Relaxed structures: C2/c Ba2ZnO3(001) on Fd-3m Ge(100)

2 cells of Ba2ZnO3(001) on 4 of Ge(100), with [100] along [001]; the film is strained by −0.1% and −2.5% in the plane and +1.1% along its normal. The learned potential PET-MAD placed the film on the substrate, for up to three pairs of terminations. DFT then relaxed up to 6 Å on each side of the interface, with the rest of the substrate held and the rest of the film rigid, and the same atoms of each slab alone.

The strained slab of C2/c Ba2ZnO3(001) alone (24 Ba, 36 O and 12 Zn atoms), relaxed in r2SCAN+rVV10:
72
Lattice="4.0008 4.0008 0 -8.0016 8.0016 0 0 0 32" pbc="T T F"
O 0.814 4.313 7.121
O -5.19 6.312 7.12
Ba -0.933 2.489 7.443
Ba -2.932 8.489 7.441
O 0.894 1.021 8.307
O -1.105 7.023 8.308
Ba 2.462 3.082 8.536
Ba -3.541 5.084 8.537
Zn 0.066 5.452 8.473
Zn -5.935 7.453 8.473
O -1.023 4.25 9.617
O 1.759 5.533 9.647
O -4.241 7.535 9.645
O -3.021 10.252 9.619
Zn -2.166 3.168 10.752
Zn -4.166 9.169 10.752
Ba 0.212 0.81 10.921
Ba -1.788 6.811 10.921
O 2.316 2.385 11.145
O -3.685 4.386 11.146
Ba 0.672 4.364 11.873
Ba -5.329 6.366 11.873
O -1.308 2.465 12.408
O -3.309 8.466 12.408
O -1.009 5.891 13.254
O -7.011 7.891 13.254
Ba -3.025 4.004 13.772
Ba -5.026 10.006 13.772
O 1.349 3.991 14.516
O -4.653 5.991 14.516
Ba -0.532 1.541 14.767
Ba -2.532 7.542 14.767
Zn -0.166 5.176 14.899
Zn -6.167 7.176 14.899
O -1.322 4.054 15.99
O -0.073 6.821 16.003
O -6.074 8.821 16.003
O -3.322 10.055 15.99
Zn -2.431 2.902 17.102
Zn -4.431 8.904 17.102
Ba 1.209 3.272 17.23
Ba -4.792 5.272 17.23
O -1.28 1.363 17.48
O -3.28 7.364 17.48
Ba -1.266 5.76 18.225
Ba -7.267 7.76 18.225
O -3.1 3.801 18.741
O -5.101 9.802 18.741
O 0.258 4.029 19.593
O -5.743 6.03 19.593
Ba -1.615 2.066 20.125
Ba -3.615 8.068 20.125
O 0.376 0.425 20.853
O -1.624 6.426 20.853
Ba 1.939 2.539 21.07
Ba -4.062 4.54 21.07
Zn -0.418 4.903 21.254
Zn -6.419 6.904 21.254
O 1.223 4.993 22.343
O -4.778 6.993 22.343
O -1.492 3.765 22.398
O -3.493 9.766 22.398
Ba 3.647 4.284 23.476
Ba -2.354 6.284 23.476
Zn 1.297 6.675 23.521
Zn -4.704 8.675 23.521
O 1.727 1.837 23.696
O -0.273 7.838 23.696
Ba 0.253 3.663 24.568
Ba -1.748 9.664 24.568
O -1.574 1.937 24.887
O -3.574 7.939 24.887
